Relaxed surfaces of Pd2TiAl (Fm-3m)

Miller indices refer to the conventional cell with roughly a = 6.2 Å. A slab's termination, or an adsorbate's site, needn't be the most stable one. Unless it was free, the lattice is the bulk crystal's, which may come from another functional.

A (110) slab (7 Al, 14 Pd and 7 Ti atoms), relaxed in r2SCAN:
28
Lattice="4.3916 0 0 0 6.2107 0 0 0 27.8748" pbc="T T F"
Ti 0 0 7.314
Al 0 3.105 7.4
Pd 2.196 1.56 7.472
Pd 2.196 4.65 7.472
Al 2.196 0 9.531
Pd 0 1.482 9.529
Ti 2.196 3.105 9.519
Pd 0 4.729 9.529
Ti 0 0 11.739
Pd 2.196 1.587 11.719
Al 0 3.105 11.731
Pd 2.196 4.624 11.719
Al 2.196 0 13.937
Pd 0 1.522 13.937
Ti 2.196 3.105 13.937
Pd 0 4.689 13.937
Ti 0 0 16.136
Al 0 3.105 16.144
Pd 2.196 1.587 16.156
Pd 2.196 4.624 16.156
Al 2.196 0 18.344
Pd 0 1.482 18.346
Pd 0 4.729 18.346
Ti 2.196 3.105 18.356
Pd 2.196 1.56 20.402
Pd 2.196 4.65 20.402
Al 0 3.105 20.475
Ti 0 0 20.561

A (331) slab (16 Al, 32 Pd and 16 Ti atoms), relaxed in r2SCAN:
64
Lattice="4.3916 0 0 0 19.1426 0 0 0 26.0986" pbc="T T F"
Ti 0 19.125 7.68
Pd 0 7.916 7.936
Pd 2.196 17.657 7.985
Al 2.196 6.551 8.143
Al 0 16.059 8.157
Pd 0 5.051 8.533
Pd 2.196 14.648 8.577
Ti 2.196 3.559 8.678
Ti 0 13.114 8.756
Pd 0 2.113 9.032
Pd 2.196 11.672 9.265
Al 0 10.119 9.421
Al 2.196 0.566 9.471
Pd 2.196 8.702 9.776
Pd 0 17.974 9.976
Ti 0 7.089 10.166
Ti 2.196 16.559 10.298
Pd 2.196 5.529 10.567
Pd 0 15.006 10.611
Al 0 4.067 10.882
Al 2.196 13.591 10.963
Pd 2.196 2.593 11.15
Pd 0 12.118 11.254
Ti 0 1.008 11.531
Ti 2.196 10.584 11.617
Pd 0 9.072 11.958
Pd 2.196 18.66 11.968
Al 2.196 7.596 12.285
Al 0 17.102 12.453
Pd 0 6.088 12.664
Pd 2.196 15.627 12.786
Ti 2.196 4.556 13.018
Ti 0 14.083 13.08
Pd 0 3.012 13.313
Pd 2.196 12.551 13.435
Al 2.196 1.537 13.646
Al 0 11.043 13.813
Pd 2.196 9.567 14.14
Pd 0 19.121 14.13
Ti 0 8.055 14.482
Ti 2.196 17.631 14.568
Pd 2.196 6.52 14.844
Pd 0 16.046 14.949
Al 0 5.048 15.136
Al 2.196 14.572 15.217
Pd 2.196 3.633 15.488
Pd 0 13.11 15.531
Ti 0 2.079 15.8
Ti 2.196 11.55 15.932
Pd 2.196 0.665 16.123
Pd 0 9.937 16.323
Al 0 18.073 16.628
Al 2.196 8.519 16.678
Pd 0 6.967 16.834
Pd 2.196 16.526 17.067
Ti 2.196 5.525 17.343
Ti 0 15.08 17.42
Pd 0 3.991 17.522
Pd 2.196 13.588 17.565
Al 2.196 2.58 17.942
Al 0 12.088 17.955
Pd 0 0.982 18.113
Pd 2.196 10.723 18.163
Ti 2.196 18.656 18.419

A (111) slab (8 Al, 16 Pd and 8 Ti atoms), relaxed in r2SCAN:
32
Lattice="4.3916 0 0 0 7.6065 0 0 0 29.0429" pbc="T T F"
Al 0 2.533 7.641
Pd 0 5.009 8.428
Pd 2.196 1.377 8.477
Ti 2.196 3.838 9.022
Ti 0 7.597 9.079
Pd 2.196 6.373 9.92
Pd 0 2.421 10.24
Al 0 5.059 10.928
Al 2.196 1.218 10.99
Pd 2.196 3.834 11.698
Pd 0 7.538 11.847
Ti 2.196 6.302 12.676
Ti 0 2.541 12.768
Pd 2.196 1.233 13.621
Pd 0 5.07 13.665
Al 2.196 3.802 14.49
Al 0 0.001 14.553
Pd 0 2.57 15.422
Pd 2.196 6.34 15.378
Ti 2.196 1.262 16.275
Ti 0 5.107 16.367
Pd 2.196 3.872 17.196
Pd 0 7.576 17.345
Al 0 2.586 18.053
Al 2.196 6.351 18.115
Pd 2.196 1.382 18.803
Pd 0 5.037 19.123
Ti 2.196 3.812 19.964
Ti 0 7.572 20.021
Pd 0 2.426 20.566
Pd 2.196 6.401 20.615
Al 2.196 1.271 21.402

A (211) slab (9 Al, 18 Pd and 9 Ti atoms), relaxed in r2SCAN:
36
Lattice="4.3916 0 0 0 10.7572 0 0 0 24.842" pbc="T T F"
Ti 2.196 3.654 7.484
Al 2.196 9.072 7.541
Pd 2.196 0.945 7.555
Pd 2.196 6.39 7.552
Ti 0 0.003 8.488
Pd 0 2.758 8.483
Al 0 5.411 8.529
Pd 0 8.141 8.664
Al 2.196 1.718 9.911
Pd 2.196 4.327 9.949
Ti 2.196 7.098 9.886
Pd 2.196 9.732 10.049
Pd 0 0.818 11.031
Ti 0 3.532 11.126
Pd 0 6.242 11.121
Al 0 8.918 11.191
Ti 2.196 0 12.421
Pd 2.196 2.73 12.433
Al 2.196 5.379 12.421
Pd 2.196 8.028 12.409
Al 0 1.839 13.651
Pd 0 4.516 13.721
Ti 0 7.225 13.716
Pd 0 9.94 13.811
Pd 2.196 1.025 14.793
Pd 2.196 6.43 14.893
Al 2.196 9.039 14.931
Ti 2.196 3.659 14.956
Pd 0 2.616 16.178
Al 0 5.346 16.313
Pd 0 7.999 16.359
Ti 0 10.754 16.354
Al 2.196 1.685 17.301
Pd 2.196 4.367 17.29
Pd 2.196 9.812 17.287
Ti 2.196 7.103 17.358
